Relaxed point defects in Sc2SiSe (Cmcm)

Each is one defect in a periodic cell, named by the atoms that it adds and removes. Nearby atoms may have rearranged, and its site needn't be the most stable one. Unless it was free, the lattice is the bulk crystal's, which may come from another functional.

One Sc vacancy (Sc35Se18Si18), relaxed in r2SCAN:
71
Lattice="0 0 11.2703 5.8208 -10.5222 0 23.2832 -21.0444 0" pbc="T T T"
Se 25.217 -27.53 0.939
Sc 25.245 -24.651 0.939
Si 21.343 -21.9 0.939
Sc 19.408 -19.692 0.939
Se 15.528 -17.007 0.939
Sc 15.501 -14.129 0.939
Si 7.762 -11.378 0.939
Si 11.642 -11.26 0.939
Sc 5.821 -9.201 0.939
Sc 9.696 -9.17 0.939
Se 5.821 -6.521 0.939
Se 23.283 -25.073 2.816
Sc 19.399 -22.391 2.809
Sc 23.283 -22.375 2.82
Si 17.462 -20.183 2.815
Si 21.339 -20.2 2.816
Sc 17.462 -17.458 2.828
Sc 13.566 -17.429 2.8
Se 13.599 -14.535 2.819
Sc 9.705 -11.869 2.809
Si 7.765 -9.678 2.816
Sc 3.896 -6.907 2.8
Se 3.863 -4.013 2.819
Sc 11.642 -14.132 4.649
Se 25.225 -27.544 4.697
Sc 25.228 -24.629 4.692
Si 21.34 -21.895 4.695
Sc 19.399 -19.724 4.703
Se 15.521 -17.022 4.697
Sc 15.518 -14.107 4.692
Si 7.764 -11.373 4.695
Si 11.642 -11.402 4.672
Sc 5.821 -9.197 4.696
Sc 9.705 -9.201 4.703
Se 5.821 -6.499 4.705
Se 23.283 -25.088 6.574
Sc 19.398 -22.382 6.574
Sc 23.283 -22.38 6.574
Si 17.462 -20.225 6.574
Si 21.344 -20.204 6.574
Sc 13.591 -17.483 6.574
Sc 17.462 -17.499 6.574
Se 13.572 -14.555 6.574
Sc 9.706 -11.86 6.574
Si 7.76 -9.682 6.574
Sc 3.872 -6.961 6.574
Se 3.891 -4.033 6.574
Sc 19.399 -19.724 8.446
Sc 9.705 -9.201 8.446
Se 5.821 -6.499 8.444
Se 25.225 -27.544 8.452
Sc 25.228 -24.629 8.457
Si 21.34 -21.895 8.454
Se 15.521 -17.022 8.452
Sc 11.642 -14.132 8.499
Sc 15.518 -14.107 8.457
Si 7.764 -11.373 8.454
Si 11.642 -11.402 8.477
Sc 5.821 -9.197 8.453
Se 23.283 -25.073 10.333
Sc 19.399 -22.391 10.34
Sc 23.283 -22.375 10.328
Si 17.462 -20.183 10.334
Si 21.339 -20.2 10.333
Sc 17.462 -17.458 10.321
Sc 13.566 -17.429 10.349
Se 13.599 -14.535 10.33
Sc 9.705 -11.869 10.34
Si 7.765 -9.678 10.333
Sc 3.896 -6.907 10.349
Se 3.863 -4.013 10.33

One Se vacancy (Sc36Se17Si18), relaxed in r2SCAN:
71
Lattice="0 0 11.2703 5.8208 -10.5222 0 23.2832 -21.0444 0" pbc="T T T"
Se 25.231 -27.526 0.939
Sc 25.219 -24.593 0.939
Si 21.347 -21.865 0.939
Sc 19.404 -19.703 0.939
Se 15.514 -17.004 0.939
Sc 11.642 -14.067 0.939
Sc 15.527 -14.071 0.939
Si 11.642 -11.367 0.939
Si 7.757 -11.343 0.939
Sc 9.7 -9.181 0.939
Sc 5.821 -9.09 0.939
Se 23.283 -25.073 2.817
Sc 19.405 -22.381 2.815
Sc 23.283 -22.364 2.81
Si 17.462 -20.202 2.815
Si 21.345 -20.193 2.816
Sc 13.574 -17.456 2.809
Sc 17.462 -17.476 2.809
Se 13.562 -14.578 2.792
Sc 9.699 -11.859 2.815
Si 7.759 -9.67 2.816
Sc 3.888 -6.934 2.809
Se 3.901 -4.056 2.792
Se 25.235 -27.542 4.687
Sc 25.234 -24.624 4.687
Si 21.343 -21.893 4.695
Sc 19.403 -19.719 4.695
Se 15.511 -17.02 4.687
Sc 11.642 -14.095 4.69
Sc 15.512 -14.102 4.687
Si 7.761 -11.371 4.695
Si 11.642 -11.368 4.695
Sc 5.821 -9.186 4.687
Sc 9.701 -9.197 4.695
Se 5.821 -6.483 4.678
Se 23.283 -25.079 6.574
Sc 19.403 -22.382 6.574
Sc 23.283 -22.38 6.574
Si 17.462 -20.199 6.574
Si 21.346 -20.204 6.574
Sc 13.564 -17.476 6.574
Sc 17.462 -17.464 6.574
Se 13.58 -14.564 6.574
Sc 9.701 -11.86 6.574
Si 7.758 -9.682 6.574
Sc 3.898 -6.953 6.574
Se 3.883 -4.041 6.574
Se 25.235 -27.542 8.462
Sc 25.234 -24.624 8.461
Si 21.343 -21.893 8.454
Sc 19.403 -19.719 8.453
Se 15.511 -17.02 8.462
Sc 11.642 -14.095 8.459
Sc 15.512 -14.102 8.461
Si 7.761 -11.371 8.454
Si 11.642 -11.368 8.454
Sc 5.821 -9.186 8.462
Sc 9.701 -9.197 8.453
Se 5.821 -6.483 8.471
Se 23.283 -25.073 10.332
Sc 19.405 -22.381 10.334
Sc 23.283 -22.364 10.338
Si 17.462 -20.202 10.333
Si 21.345 -20.193 10.332
Sc 13.574 -17.456 10.339
Sc 17.462 -17.476 10.34
Sc 9.699 -11.859 10.334
Si 7.759 -9.67 10.332
Sc 3.888 -6.934 10.339
Se 13.562 -14.578 10.356
Se 3.901 -4.056 10.356
